Relaxed surfaces of MgCu6Ga6 (Immm)

Miller indices refer to the conventional cell with roughly a = 5.1 Å, b = 8.3 Å, c = 8.5 Å. A slab's termination, or an adsorbate's site, needn't be the most stable one. Unless it was free, the lattice is the bulk crystal's, which may come from another functional.

A (101) slab (18 Cu, 18 Ga and 3 Mg atoms), relaxed in r2SCAN with the first 13 atoms held:
39
Lattice="6.5277 0 0 -1.2306 6.4106 0 0 0 26.0216" pbc="T T F"
Mg 0 0 11.529
Cu 3.264 0 11.529
Ga 1.843 2.23 11.529
Cu -0.615 3.205 11.529
Ga 3.454 4.181 11.529
Ga 4.514 1.664 12.933
Ga 0.757 4.768 13.025
Cu 2.287 0.807 13.713
Cu 0.304 2.357 13.713
Cu 4.935 4.013 13.713
Cu 3.039 5.668 13.713
Ga 2.586 3.257 14.401
Ga -1.171 6.361 14.493
Ga 3.787 0.58 7.114
Ga 5.442 2.582 7.114
Cu 1.34 1.567 7.195
Cu 4.011 4.8 7.195
Mg 0.725 4.795 7.284
Ga 6.373 0.128 8.414
Ga 2.835 3.051 8.376
Cu 2.223 0.714 9.39
Cu 0.4 2.409 9.375
Cu 5.014 4.093 9.39
Cu 3.007 5.564 9.375
Ga 4.558 1.627 9.909
Ga 0.812 4.723 10.152
Mg 4.56 1.626 15.829
Ga -0.109 3.841 15.829
Ga 1.504 5.793 15.829
Cu 1.318 1.625 15.89
Cu 3.95 4.81 15.89
Ga 6.502 0.021 17.648
Ga 2.647 3.206 17.705
Cu 2.336 0.814 17.996
Cu 0.29 2.417 18.005
Cu 4.938 3.963 17.996
Cu 2.978 5.67 18.005
Ga 0.686 4.827 18.388
Ga 4.577 1.612 18.732

A (101) slab (36 Cu, 36 Ga and 6 Mg atoms), relaxed in r2SCAN with the first 30 atoms held:
78
Lattice="6.5277 0 0 2.4611 12.8212 0 0 0 27.4258" pbc="T T F"
Ga 2.014 1.664 11.529
Ga 3.244 8.074 11.529
Ga 5.77 4.768 11.621
Ga 7.001 11.179 11.621
Cu 4.241 0.807 12.309
Cu 6.224 2.357 12.309
Cu 1.592 4.013 12.309
Cu 3.488 5.668 12.309
Cu 5.471 7.218 12.309
Cu 7.454 8.768 12.309
Cu 2.823 10.423 12.309
Cu 4.719 12.078 12.309
Ga 3.942 3.257 12.997
Ga 5.172 9.668 12.997
Ga 7.699 6.361 13.089
Ga 8.929 12.772 13.089
Mg 1.954 1.615 14.493
Cu 5.218 1.615 14.493
Ga 6.639 3.845 14.493
Cu 2.569 4.82 14.493
Ga 5.027 5.795 14.493
Mg 3.184 8.025 14.493
Cu 6.448 8.025 14.493
Ga 7.869 10.255 14.493
Cu 3.8 11.23 14.493
Ga 6.258 12.206 14.493
Ga 3.967 3.278 15.897
Ga 5.198 9.689 15.897
Ga 7.724 6.383 15.989
Ga 8.955 12.793 15.989
Ga 2.463 12.807 7.31
Ga 3.845 3.198 7.593
Ga 5.115 9.568 7.557
Ga 5.873 4.837 7.828
Cu 4.288 0.795 8.033
Cu 6.159 2.356 8.007
Cu 2.825 10.453 8.023
Cu 4.717 11.98 8.003
Cu 1.586 4.002 8.056
Cu 3.48 5.594 8.085
Cu 5.472 7.192 8.052
Cu 7.374 8.756 8.09
Ga 1.924 1.558 8.386
Ga 3.138 7.997 8.432
Ga 7.057 11.221 8.405
Mg 7.63 6.295 9.52
Cu 7.127 3.196 10.146
Cu 8.365 9.646 10.15
Cu 5.714 12.808 10.132
Mg 6.521 0.008 10.209
Ga 4.68 2.283 10.164
Ga 3.031 4.229 10.187
Cu 4.515 6.394 10.162
Ga 5.937 8.574 10.187
Ga 4.322 10.549 10.167
Cu 6.215 2.409 16.627
Cu 3.553 5.626 16.64
Cu 5.388 7.3 16.622
Cu 7.425 8.822 16.64
Cu 4.759 12.058 16.635
Cu 4.179 0.905 16.694
Cu 1.662 3.927 16.656
Cu 2.901 10.333 16.664
Ga 7.17 11.315 17.286
Ga 5.996 4.961 17.54
Ga 1.845 1.499 17.669
Ga 3.036 7.933 17.659
Cu 7.098 3.218 18.817
Mg 3.966 3.324 18.762
Cu 4.521 6.419 18.811
Mg 5.258 9.67 18.782
Cu 8.297 9.662 18.85
Ga 2.078 5.434 18.881
Ga 6.948 7.391 18.883
Ga 3.351 11.817 18.937
Cu 5.751 12.705 18.859
Ga 5.714 1.077 18.978
Ga 7.501 11.578 20.135

A (001) slab (18 Cu, 18 Ga and 3 Mg atoms), relaxed in r2SCAN with the first 13 atoms held:
39
Lattice="5.0507 0 0 0 8.316 0 0 0 26.0061" pbc="T T F"
Mg 0 0 11.512
Cu 2.525 2.011 11.512
Ga 0 2.893 11.512
Ga 0 5.423 11.512
Cu 2.525 6.305 11.512
Ga 2.525 4.158 12.884
Ga 2.525 0 13.067
Cu 1.263 2.079 13.689
Cu 3.788 2.079 13.689
Cu 1.263 6.237 13.689
Cu 3.788 6.237 13.689
Ga 0 4.158 14.31
Ga 0 0 14.494
Ga 2.525 1.283 7.089
Ga 2.525 7.033 7.089
Cu 0 2.257 7.222
Mg 2.525 4.158 7.235
Cu 0 6.059 7.222
Ga 0 0 8.208
Ga 0 4.158 8.753
Cu 1.251 2.043 9.381
Cu 3.8 2.043 9.381
Cu 1.251 6.273 9.381
Cu 3.8 6.273 9.381
Ga 2.525 0 9.842
Ga 2.525 4.158 10.159
Ga 2.525 1.267 15.787
Cu 0 2.136 15.848
Mg 2.525 4.158 15.787
Cu 0 6.18 15.848
Ga 2.525 7.049 15.787
Ga 0 0 17.472
Ga 0 4.158 17.643
Cu 1.306 2.12 17.945
Cu 3.744 2.12 17.945
Cu 1.306 6.196 17.945
Cu 3.744 6.196 17.945
Ga 2.525 0 18.341
Ga 2.525 4.158 18.659

A (010) slab (18 Cu, 18 Ga and 3 Mg atoms), relaxed in r2SCAN with the first 13 atoms held:
39
Lattice="5.0507 0 0 0 8.705 0 0 0 25.5288" pbc="T T F"
Ga 2.525 1.371 11.318
Ga 0 2.798 11.318
Mg 2.525 4.352 11.318
Ga 0 5.907 11.318
Ga 2.525 7.334 11.318
Ga 0 0 12.583
Cu 0 4.352 13.329
Cu 1.263 2.176 13.397
Cu 3.788 2.176 13.397
Cu 1.263 6.529 13.397
Cu 3.788 6.529 13.397
Cu 2.525 0 13.465
Ga 2.525 4.352 14.211
Ga 2.525 1.895 7.006
Ga 0 3.039 6.982
Ga 0 5.666 6.982
Ga 2.525 6.81 7.006
Mg 0 0 7.389
Ga 2.525 4.352 8.384
Cu 2.525 0 8.961
Cu 1.263 2.185 9.254
Cu 3.788 2.185 9.254
Cu 0 4.352 9.321
Cu 1.263 6.52 9.254
Cu 3.788 6.52 9.254
Ga 0 0 10.091
Mg 0 0 15.294
Ga 2.525 1.639 15.49
Ga 0 3.007 15.499
Ga 0 5.698 15.499
Ga 2.525 7.066 15.49
Cu 2.525 0 17.433
Cu 1.238 2.139 17.546
Cu 3.813 2.139 17.546
Cu 1.238 6.566 17.546
Cu 3.813 6.566 17.546
Cu 0 4.352 17.578
Ga 2.525 4.352 17.724
Ga 0 0 18.133

A (031) slab (24 Cu, 24 Ga and 4 Mg atoms), relaxed in r2SCAN:
52
Lattice="5.0507 0 0 2.5253 13.7035 0 0 0 24.8852" pbc="T T F"
Ga 2.542 2.645 7.708
Ga 5.06 3.779 7.888
Cu 2.522 10.419 7.901
Ga 5.036 10.502 7.948
Ga 5.07 0.986 8.366
Ga 4.932 6.409 8.529
Ga 6.473 8.324 8.468
Cu 3.767 12.512 8.56
Cu 6.388 12.48 8.578
Mg 2.449 5.385 8.655
Cu 3.778 8.58 9.027
Cu 2.573 0.703 9.275
Cu 1.293 2.655 9.993
Cu 3.839 2.698 9.975
Ga 2.658 10.962 10.244
Cu 5.147 4.753 10.395
Ga 5.114 12.309 10.7
Cu 3.875 6.847 10.925
Cu 1.348 6.877 10.897
Ga 5.208 9.198 10.915
Mg 0.05 0.046 11.212
Ga 2.606 4.556 11.27
Cu 2.662 8.91 11.665
Ga 2.585 1.431 11.764
Ga 5.113 2.8 12.148
Cu 6.398 10.973 12.408
Cu 3.873 11.026 12.472
Ga 5.114 5.493 12.739
Ga 2.582 6.863 13.122
Cu 5.192 13.088 13.219
Ga 2.613 3.734 13.618
Mg 5.096 8.246 13.674
Cu 1.354 1.415 13.993
Cu 3.88 1.447 13.962
Ga 2.689 12.799 13.971
Ga 2.588 9.692 14.181
Cu 5.153 3.54 14.493
Ga 5.179 11.034 14.637
Cu 1.294 5.639 14.895
Cu 3.841 5.597 14.909
Cu 2.575 7.592 15.607
Cu 6.299 13.42 15.853
Mg 2.443 2.91 16.235
Cu 3.862 9.52 16.304
Cu 6.291 9.486 16.322
Ga 4.926 1.889 16.366
Ga 3.943 13.676 16.418
Ga 5.067 7.31 16.52
Ga 2.507 11.498 16.934
Ga 5.054 4.516 16.999
Cu 5.045 11.58 16.981
Ga 2.54 5.651 17.176

A (110) slab (18 Cu, 18 Ga and 3 Mg atoms), relaxed in r2SCAN with the first 13 atoms held:
39
Lattice="6.5277 0 0 0.7234 6.4875 0 0 0 26.156" pbc="T T F"
Ga 2.586 0.474 11.477
Cu 4.935 1.496 11.477
Ga 0.757 2.518 11.477
Cu 2.033 4.739 11.477
Mg 5.297 4.739 11.477
Cu 3.039 2.719 12.591
Ga 7.14 6.388 12.979
Cu 3.958 0.621 13.635
Ga 5.357 2.707 13.635
Cu 1.056 3.865 13.635
Ga 3.284 5.024 13.635
Ga 1.5 1.342 14.292
Cu 5.601 5.011 14.679
Ga 4.506 2.193 7.088
Ga 2.678 4.236 7.088
Cu 6.889 3.295 7.206
Mg 7.114 6.365 7.24
Cu 4.038 6.482 7.206
Cu 4.976 4.452 8.235
Ga 1.855 1.659 8.274
Cu 5.923 2.347 9.32
Cu 2.989 5.626 9.32
Ga 4.492 0.261 9.36
Ga 0.757 4.435 9.36
Ga 3.45 3.087 9.846
Cu 0.304 0.272 10.363
Ga 5.35 0.737 15.77
Mg 3.359 3.005 15.785
Cu 6.602 2.951 15.767
Ga 1.325 5.235 15.77
Cu 3.664 6.235 15.767
Cu 1.324 1.184 17.13
Cu 5.513 2.076 17.884
Cu 2.674 5.249 17.884
Ga 3.629 0.538 18.099
Ga 0.936 3.547 18.099
Ga 4.992 4.466 18.174
Cu 3.195 2.859 18.417
Ga 6.982 6.246 18.445

A (013) slab (24 Cu, 24 Ga and 4 Mg atoms), relaxed in r2SCAN with the first 20 atoms held:
52
Lattice="5.0507 0 0 2.5253 13.2115 0 0 0 25.3537" pbc="T T F"
Ga 2.525 2.628 10.853
Ga 2.525 10.207 11.172
Cu 3.788 8.04 11.27
Cu 6.313 8.04 11.27
Ga 5.051 5.872 11.367
Ga 2.525 0.239 11.686
Cu 2.525 12.618 11.977
Ga 5.051 1.886 12.564
Cu 1.263 4.114 12.639
Cu 3.788 4.114 12.639
Mg 5.051 10.72 12.639
Ga 2.525 6.342 12.714
Cu 2.525 8.821 13.302
Ga 5.051 7.988 13.592
Ga 2.525 2.356 13.911
Cu 1.263 0.188 14.009
Cu 3.788 0.188 14.009
Ga 2.525 11.232 14.107
Ga 5.051 5.599 14.426
Cu 2.525 4.766 14.717
Mg 2.526 13.072 7.469
Cu 5.049 11.488 7.895
Ga 2.517 10.45 8.091
Ga 2.525 0.649 8.408
Ga 5.049 4.867 8.366
Cu 1.28 2.779 8.609
Cu 3.772 2.777 8.609
Ga 2.529 8.089 8.943
Cu 5.051 7.124 9.228
Ga 5.053 9.637 9.564
Mg 2.525 5.304 9.713
Ga 5.054 1.016 9.985
Cu 3.807 11.962 9.968
Cu 6.294 11.965 9.968
Cu 5.052 3.47 10.632
Mg 5.05 2.784 15.332
Cu 3.801 9.468 15.332
Cu 6.299 9.468 15.331
Ga 5.05 11.745 15.434
Ga 2.528 7.267 15.476
Cu 2.524 1.029 15.967
Ga 5.046 0.015 16.437
Cu 1.213 5.503 16.719
Cu 3.838 5.499 16.72
Ga 5.049 7.705 16.667
Ga 2.523 3.475 17.098
Ga 2.525 10.731 17.224
Cu 5.051 10.24 17.361
Cu 1.227 1.58 17.962
Cu 3.814 1.578 17.967
Ga 5.047 3.72 18.07
Ga 5.037 12.575 18.133

A (010) slab (36 Cu, 36 Ga and 6 Mg atoms), relaxed in r2SCAN with the first 36 atoms held:
78
Lattice="5.0507 0 0 0 17.41 0 0 0 26.794" pbc="T T F"
Ga 2.525 1.371 11.318
Ga 0 2.798 11.318
Mg 2.525 4.352 11.318
Ga 0 5.907 11.318
Ga 2.525 7.334 11.318
Ga 2.525 10.076 11.318
Ga 0 11.503 11.318
Mg 2.525 13.057 11.318
Ga 0 14.612 11.318
Ga 2.525 16.039 11.318
Ga 0 0 12.583
Ga 0 8.705 12.583
Cu 0 4.352 13.329
Cu 0 13.057 13.329
Cu 1.263 2.176 13.397
Cu 3.788 2.176 13.397
Cu 1.263 6.529 13.397
Cu 3.788 6.529 13.397
Cu 1.263 10.881 13.397
Cu 3.788 10.881 13.397
Cu 1.263 15.234 13.397
Cu 3.788 15.234 13.397
Cu 2.525 0 13.465
Cu 2.525 8.705 13.465
Ga 2.525 4.352 14.211
Ga 2.525 13.057 14.211
Mg 0 0 15.476
Ga 2.525 1.555 15.476
Ga 0 2.981 15.476
Ga 0 5.724 15.476
Ga 2.525 7.15 15.476
Mg 0 8.705 15.476
Ga 2.525 10.26 15.476
Ga 0 11.686 15.476
Ga 0 14.429 15.476
Ga 2.525 15.855 15.476
Ga 2.525 6.935 7.03
Ga 2.525 10.479 7.038
Ga 0 5.774 7.126
Ga 0 11.636 7.129
Mg 0 8.702 7.361
Ga 2.525 4.291 8.414
Ga 2.525 13.115 8.409
Ga 0 0.003 9.03
Cu 2.525 8.703 9.044
Cu 2.525 0.001 9.245
Cu 0 4.337 9.226
Cu 0 13.07 9.23
Cu 1.288 2.209 9.26
Cu 3.762 2.209 9.26
Cu 1.275 6.521 9.289
Cu 3.776 6.521 9.289
Cu 1.272 10.88 9.289
Cu 3.778 10.88 9.289
Cu 1.287 15.201 9.26
Cu 3.764 15.201 9.26
Ga 0 8.698 10.076
Ga 2.525 13.064 16.718
Cu 1.237 2.143 17.534
Cu 3.813 2.143 17.534
Cu 0 4.351 17.549
Cu 1.238 6.562 17.534
Cu 3.812 6.562 17.534
Cu 1.253 10.882 17.505
Cu 3.798 10.882 17.505
Cu 1.25 15.242 17.505
Cu 3.8 15.242 17.505
Cu 2.525 0.015 17.568
Cu 2.525 8.693 17.564
Cu 0 13.059 17.749
Ga 2.525 4.35 17.764
Ga 0 0.061 18.38
Ga 0 8.647 18.384
Mg 2.525 13.061 19.433
Ga 2.525 10.126 19.665
Ga 2.525 15.988 19.667
Ga 0 11.284 19.756
Ga 0 14.827 19.764
